Relaxed structures: HfNBr on MoSe2

In the stack, the two sheets are strained by up to about 3% to share a cell.

The stack (Br14Hf14Mo9N14Se18), relaxed in r2SCAN+rVV10:
69
Lattice="9.73 0 0 -4.865 8.4264 0 0 0 27.3877" pbc="T T F"
Se -0.001 1.874 6.977
Se 3.243 1.874 6.977
Se 6.486 1.872 6.977
Se -1.62 4.682 6.978
Se 1.62 4.681 6.978
Se 4.866 4.68 6.976
Se -3.242 7.491 6.975
Se 0.001 7.489 6.978
Se 3.242 7.489 6.976
Mo 3.245 0.002 8.659
Mo 6.486 -0.001 8.66
Mo 9.728 0.001 8.654
Mo 1.62 2.809 8.661
Mo 4.865 2.808 8.661
Mo 8.106 2.81 8.661
Mo -3.241 5.618 8.657
Mo 0.001 5.618 8.662
Mo 3.244 5.614 8.658
Se -0.006 1.87 10.34
Se 3.24 1.875 10.345
Se 6.486 1.87 10.347
Se -1.619 4.685 10.346
Se 1.622 4.68 10.347
Se 4.871 4.683 10.341
Se -3.244 7.495 10.332
Se 0 7.49 10.346
Se 3.246 7.484 10.335
Br 4.482 0.971 13.9
Br 1.011 2.179 13.905
Br 7.259 3.38 13.901
Br 3.777 4.584 13.905
Br 0.308 5.787 13.899
Br -3.165 6.985 13.914
Br 3.09 8.202 13.911
Hf 2.396 0.571 15.858
Hf 8.65 1.775 15.858
Hf 5.175 2.979 15.858
Hf 1.7 4.182 15.857
Hf -1.775 5.386 15.857
Hf 4.48 6.59 15.859
Hf 1.005 7.795 15.857
N 0.311 0.171 16.268
N 6.563 1.375 16.268
N 3.091 2.576 16.268
N -0.385 3.782 16.267
N 5.869 4.983 16.268
N 2.394 6.189 16.268
N -1.079 7.392 16.268
N 2.395 0.571 17.981
N 8.65 1.775 17.98
N 5.175 2.979 17.981
N 1.701 4.182 17.98
N -1.776 5.386 17.98
N 4.48 6.591 17.98
N 1.006 7.795 17.98
Hf 0.31 0.17 18.392
Hf 6.565 1.374 18.392
Hf 3.09 2.577 18.392
Hf -0.385 3.781 18.391
Hf 5.87 4.985 18.392
Hf 2.395 6.189 18.391
Hf -1.08 7.392 18.392
Br 4.48 0.973 20.344
Br 1.004 2.177 20.344
Br 7.26 3.38 20.344
Br 3.785 4.584 20.344
Br 0.309 5.788 20.344
Br -3.165 6.991 20.345
Br 3.091 8.195 20.344
